Relaxed structures from a DFT study of a neutral C atom on Ge's site in Cl-covered Ge(001)-2×1

They can include metastable forms and reference structures, such as a clean host or a free molecule. Learned potentials proposed many of the starting structures, and made any amorphous part.

A slab (CCl8Ge111H16), relaxed in r2SCAN+rVV10 with the first 32 atoms held:
136
Lattice="11.3144 0 0 0 11.3144 0 0 0 35" pbc="T T F"
H 3.415 0.586 6
H 9.072 0.586 6
H 5.071 2.242 6
H 10.728 2.242 6
H 0.586 3.415 6
H 6.244 3.415 6
H 2.242 5.071 6
H 7.899 5.071 6
H 3.415 6.244 6
H 9.072 6.244 6
H 5.071 7.899 6
H 10.728 7.899 6
H 0.586 9.072 6
H 6.244 9.072 6
H 2.242 10.728 6
H 7.899 10.728 6
Ge 4.243 1.414 7
Ge 9.9 1.414 7
Ge 1.414 4.243 7
Ge 7.072 4.243 7
Ge 4.243 7.072 7
Ge 9.9 7.072 7
Ge 1.414 9.9 7
Ge 7.072 9.9 7
Ge 0 0 8.414
Ge 5.657 0 8.414
Ge 2.829 2.829 8.414
Ge 8.486 2.829 8.414
Ge 0 5.657 8.414
Ge 5.657 5.657 8.414
Ge 2.829 8.486 8.414
Ge 8.486 8.486 8.414
Ge 1.416 1.416 9.815
Ge 7.073 1.407 9.827
Ge 4.236 4.245 9.826
Ge 9.908 4.241 9.82
Ge 1.412 7.069 9.822
Ge 7.069 7.079 9.821
Ge 4.245 9.902 9.815
Ge 9.898 9.898 9.822
Ge 2.832 0.003 11.218
Ge 0.017 2.83 11.236
Ge 5.659 2.831 11.228
Ge 2.812 5.655 11.246
Ge 8.483 5.655 11.215
Ge 5.659 8.502 11.236
Ge 11.311 8.482 11.23
Ge 8.483 11.298 11.246
Ge 4.243 1.414 12.632
Ge 9.909 1.414 12.627
Ge 7.077 4.248 12.632
Ge 4.242 7.08 12.627
Ge 9.889 7.061 12.631
Ge 1.419 9.905 12.622
Ge 1.411 4.237 12.69
Ge 7.065 9.897 12.689
Ge 0.011 0.002 14.032
Ge 8.497 2.829 14.031
Ge 5.658 5.669 14.031
Ge 2.83 8.497 14.032
Ge 5.65 0.043 14.084
Ge 2.872 2.822 14.084
Ge 11.26 5.649 14.08
Ge 8.477 8.432 14.08
Ge 1.405 7.073 15.415
Ge 9.902 9.891 15.415
Ge 1.421 1.411 15.459
Ge 7.08 1.487 15.487
Ge 9.832 4.229 15.522
Ge 4.315 4.252 15.487
Ge 7.058 7.003 15.523
Ge 4.24 9.907 15.459
Ge 2.827 5.66 16.8
Ge 11.277 8.449 16.811
Ge 8.488 11.313 16.8
Ge 2.856 0.028 16.871
Ge 0.001 2.825 16.864
Ge 5.654 8.487 16.864
Ge 5.855 3.026 17.009
Ge 8.286 5.457 17.051
Ge 4.327 1.498 18.246
Ge 9.811 1.455 18.225
C 7.051 4.223 18.231
Ge 1.438 4.267 18.24
Ge 4.284 6.983 18.225
Ge 9.854 7.025 18.246
Ge 1.385 9.871 18.23
Ge 7.095 9.924 18.24
Ge 8.262 3.006 19.435
Ge 5.835 5.433 19.435
Ge 5.682 0.031 19.643
Ge 2.86 2.853 19.643
Ge 0.03 5.692 19.644
Ge 2.825 8.423 19.623
Ge 8.521 8.516 19.644
Ge 11.251 11.31 19.623
Ge 1.403 1.405 20.94
Ge 9.829 4.254 20.876
Ge 7.082 7 20.876
Ge 4.234 9.889 20.94
Ge 7.06 1.496 21.054
Ge 4.325 4.231 21.054
Ge 1.424 7.078 21.125
Ge 9.906 9.91 21.125
Ge 11.246 2.811 22.258
Ge 8.492 5.663 22.322
Ge 5.64 8.417 22.258
Ge 2.819 11.304 22.319
Ge 8.478 0.047 22.507
Ge 2.876 5.65 22.507
Ge 5.66 2.831 22.576
Ge 0.008 8.494 22.568
Ge 1.339 4.168 23.765
Ge 6.997 9.824 23.766
Ge 4.174 1.345 23.855
Ge 9.948 1.479 23.864
Ge 7.145 4.317 23.876
Ge 9.845 7.016 23.857
Ge 4.308 7.119 23.864
Ge 1.477 9.963 23.879
Ge 0.516 0.53 25.109
Ge 2.287 2.316 25.067
Ge 9.03 3.37 25.119
Ge 10.825 5.144 25.081
Ge 6.198 6.201 25.119
Ge 7.972 7.996 25.081
Ge 3.359 9.002 25.109
Ge 5.144 10.772 25.067
Cl 0.004 0.041 27.139
Cl 2.809 2.913 27.067
Cl 0.076 5.673 27.087
Cl 2.87 8.49 27.14
Cl 8.502 8.561 27.087
Cl 5.742 11.295 27.067
Cl 8.538 2.872 27.153
Cl 5.701 5.709 27.153

A slab (CCl8Ge111H16), relaxed in r2SCAN+rVV10 with the first 32 atoms held:
136
Lattice="11.3144 0 0 0 11.3144 0 0 0 35" pbc="T T F"
H 3.415 0.586 6
H 9.072 0.586 6
H 5.071 2.242 6
H 10.728 2.242 6
H 0.586 3.415 6
H 6.244 3.415 6
H 2.242 5.071 6
H 7.899 5.071 6
H 3.415 6.244 6
H 9.072 6.244 6
H 5.071 7.899 6
H 10.728 7.899 6
H 0.586 9.072 6
H 6.244 9.072 6
H 2.242 10.728 6
H 7.899 10.728 6
Ge 4.243 1.414 7
Ge 9.9 1.414 7
Ge 1.414 4.243 7
Ge 7.072 4.243 7
Ge 4.243 7.072 7
Ge 9.9 7.072 7
Ge 1.414 9.9 7
Ge 7.072 9.9 7
Ge 0 0 8.414
Ge 5.657 0 8.414
Ge 2.829 2.829 8.414
Ge 8.486 2.829 8.414
Ge 0 5.657 8.414
Ge 5.657 5.657 8.414
Ge 2.829 8.486 8.414
Ge 8.486 8.486 8.414
Ge 1.412 1.412 9.805
Ge 7.063 1.45 9.838
Ge 4.24 4.24 9.812
Ge 9.864 4.252 9.833
Ge 1.45 7.063 9.838
Ge 7.074 7.074 9.805
Ge 4.252 9.864 9.833
Ge 9.902 9.902 9.812
Ge 8.482 0.009 11.207
Ge 11.307 2.833 11.196
Ge 0.009 8.482 11.207
Ge 2.833 11.307 11.196
Ge 5.649 2.89 11.272
Ge 2.89 5.649 11.272
Ge 8.423 5.665 11.261
Ge 5.665 8.423 11.261
Ge 4.236 1.409 12.6
Ge 9.871 1.455 12.601
Ge 1.409 4.236 12.6
Ge 9.897 7.069 12.598
Ge 1.454 9.871 12.601
Ge 7.069 9.897 12.598
Ge 6.882 4.442 12.789
Ge 4.442 6.882 12.789
Ge 0.008 0.008 13.989
Ge 2.889 2.889 13.992
Ge 8.429 2.9 14.009
C 5.662 5.662 13.987
Ge 11.307 5.65 14.004
Ge 2.9 8.429 14.009
Ge 8.416 8.416 13.988
Ge 5.65 11.307 14.003
Ge 4.445 4.444 15.18
Ge 6.871 6.871 15.212
Ge 1.445 1.445 15.408
Ge 7.076 1.415 15.383
Ge 9.9 4.237 15.426
Ge 1.415 7.077 15.383
Ge 4.237 9.9 15.425
Ge 9.871 9.871 15.365
Ge 5.669 2.902 16.698
Ge 2.902 5.669 16.698
Ge 2.823 0.008 16.826
Ge 0.008 2.823 16.826
Ge 8.41 5.646 16.755
Ge 5.646 8.41 16.755
Ge 11.307 8.492 16.765
Ge 8.492 11.307 16.765
Ge 4.265 1.488 18.146
Ge 1.488 4.265 18.146
Ge 9.871 7.095 18.145
Ge 7.095 9.871 18.145
Ge 9.884 1.385 18.205
Ge 7.052 4.216 18.205
Ge 4.216 7.053 18.205
Ge 1.384 9.884 18.205
Ge 5.688 0.03 19.534
Ge 0.03 5.688 19.534
Ge 8.461 2.793 19.608
Ge 2.865 2.865 19.602
Ge 5.627 5.627 19.608
Ge 2.793 8.461 19.608
Ge 8.512 8.512 19.6
Ge 11.284 11.285 19.621
Ge 1.421 1.421 20.924
Ge 9.922 4.246 20.896
Ge 7.072 7.072 20.924
Ge 4.246 9.923 20.896
Ge 7.067 1.392 21.078
Ge 4.244 4.244 21.105
Ge 1.392 7.068 21.078
Ge 9.895 9.895 21.106
Ge 2.838 0.007 22.297
Ge 0.006 2.838 22.297
Ge 8.505 5.658 22.284
Ge 5.658 8.505 22.284
Ge 5.659 2.814 22.535
Ge 2.814 5.659 22.535
Ge 11.312 8.48 22.547
Ge 8.48 11.312 22.547
Ge 9.965 1.484 23.837
Ge 7.148 4.299 23.822
Ge 4.299 7.148 23.822
Ge 1.484 9.964 23.837
Ge 4.182 1.349 23.856
Ge 1.349 4.182 23.855
Ge 9.837 7.003 23.853
Ge 7.003 9.836 23.853
Ge 0.522 0.521 25.088
Ge 2.304 2.304 25.102
Ge 9.008 3.35 25.098
Ge 10.788 5.131 25.11
Ge 6.172 6.172 25.063
Ge 7.953 7.953 25.093
Ge 3.35 9.008 25.099
Ge 5.131 10.788 25.11
Cl 2.814 2.815 27.127
Cl 8.47 2.817 27.111
Cl 5.631 5.632 27.074
Cl 11.306 5.651 27.131
Cl 2.818 8.469 27.111
Cl 8.459 8.459 27.121
Cl 5.651 11.306 27.131
Cl 11.303 11.303 27.102
